Relaxed structures: ScPd5S

One point defect at a time was put into ScPd5S: Sc vacancy; Sc-on-Pd antisite (12-fold site); S interstitial. The perfect cell has 28 atoms. Its lattice was held, and the atoms relaxed.

ScPd5S (P4/mmm), relaxed in r2SCAN:
{"group": "P4/mmm", "cell": {"a": 3.988, "c": 6.901}, "sites": [["Pd", "1c", 0.5, 0.5, 0], ["Pd", "4i", 0, 0.5, 0.2863], ["S", "1d", 0.5, 0.5, 0.5], ["Sc", "1a", 0, 0, 0]]}

A neutral Sc vacancy in ScPd5S (P4/mmm), 28-atom cell, relaxed in r2SCAN:
{"group": "I4/mmm", "cell": {"a": 7.977, "c": 13.801}, "sites": [["Pd", "8h", 0.2473, 0.2473, 0], ["Pd", "16n", 0, 0.248, 0.1425], ["Pd", "16n", 0, 0.2508, 0.3559], ["S", "8f", 0.25, 0.25, 0.25], ["Sc", "2b", 0, 0, 0.5], ["Sc", "4c", 0, 0.5, 0]]}

A neutral Sc vacancy in ScPd5S (P4/mmm), 28-atom cell, relaxed in PBEsol:
{"group": "I4/mmm", "cell": {"a": 7.902, "c": 13.666}, "sites": [["Pd", "8h", 0.2467, 0.2467, 0], ["Pd", "16n", 0, 0.248, 0.1443], ["Pd", "16n", 0, 0.2507, 0.3547], ["S", "8f", 0.25, 0.25, 0.25], ["Sc", "2b", 0, 0, 0.5], ["Sc", "4c", 0, 0.5, 0]]}

A neutral Sc-on-Pd antisite (12-fold site) in ScPd5S (P4/mmm), 28-atom cell, relaxed in r2SCAN:
{"group": "I4/mmm", "cell": {"a": 7.977, "c": 13.801}, "sites": [["Pd", "2a", 0, 0, 0], ["Pd", "4c", 0, 0.5, 0], ["Pd", "16n", 0, 0.2494, 0.1469], ["Pd", "16n", 0, 0.2507, 0.3635], ["S", "4d", 0, 0.5, 0.25], ["S", "4e", 0, 0, 0.2616], ["Sc", "2b", 0, 0, 0.5], ["Sc", "8h", 0.2337, 0.2337, 0]]}

A neutral Sc-on-Pd antisite (12-fold site) in ScPd5S (P4/mmm), 28-atom cell, relaxed in PBEsol:
{"group": "I4/mmm", "cell": {"a": 7.902, "c": 13.666}, "sites": [["Pd", "2a", 0, 0, 0], ["Pd", "4c", 0, 0.5, 0], ["Pd", "16n", 0, 0.2492, 0.1481], ["Pd", "16n", 0, 0.2511, 0.3611], ["S", "4d", 0, 0.5, 0.25], ["S", "4e", 0, 0, 0.2609], ["Sc", "2b", 0, 0, 0.5], ["Sc", "8h", 0.2345, 0.2345, 0]]}

A neutral S interstitial in ScPd5S (P4/mmm), 28-atom cell, relaxed in r2SCAN:
29
Lattice="0 7.9769 0 -7.9769 0 0 3.9885 3.9885 6.9006" pbc="T T T"
Pd -5.85 1.979 0.055
Pd -1.878 2.017 0.134
Sc -3.818 3.988 0.12
Sc 0.081 3.988 0.141
Pd -5.85 5.998 0.055
Pd -1.878 5.96 0.134
Sc -7.691 7.977 0.254
Pd -5.771 3.988 1.867
Pd -3.853 1.987 2.035
Pd -3.853 5.99 2.035
Pd -5.762 7.977 2.046
Pd 0.138 1.981 2.079
Pd -1.856 3.988 2.11
Pd 0.138 5.996 2.079
Pd -1.887 7.977 2.122
S -5.852 6.069 3.421
S -5.852 9.885 3.421
S -1.966 6.003 3.564
S -1.966 9.951 3.564
Pd 0.658 3.988 4.022
Pd -0.004 6.355 4.94
Pd -0.004 9.598 4.94
Pd -1.895 3.988 4.994
Pd -3.919 5.891 5.046
Pd -2.17 7.977 5.046
Pd 2.218 7.977 5.009
Pd -3.919 10.063 5.046
S 2.361 3.988 5.648
Sc 0.105 3.988 6.884

A neutral S interstitial in ScPd5S (P4/mmm), 28-atom cell, relaxed in PBEsol:
29
Lattice="0 7.9022 0 -7.9022 0 0 3.9511 3.9511 6.8328" pbc="T T T"
Pd -5.794 1.962 0.053
Pd -1.863 1.991 0.125
Sc -3.78 3.951 0.125
Sc 0.082 3.951 0.146
Pd -5.794 5.94 0.053
Pd -1.863 5.911 0.125
Sc -7.626 7.902 0.255
Pd -5.714 3.951 1.866
Pd -3.815 1.967 2.036
Pd -3.815 5.935 2.036
Pd -5.711 7.902 2.049
Pd 0.132 1.959 2.071
Pd -1.839 3.951 2.114
Pd 0.132 5.943 2.071
Pd -1.871 7.902 2.108
S -5.804 5.992 3.4
S -5.804 9.813 3.4
S -1.941 5.949 3.533
S -1.941 9.855 3.533
Pd 0.638 3.951 3.984
Pd -1.879 3.951 4.933
Pd 0.002 6.312 4.872
Pd 2.221 7.902 4.94
Pd 0.002 9.492 4.872
Pd -3.888 5.814 4.981
Pd -2.169 7.902 4.969
Pd -3.888 9.991 4.981
S 2.361 3.951 5.547
Sc 0.114 3.951 6.813
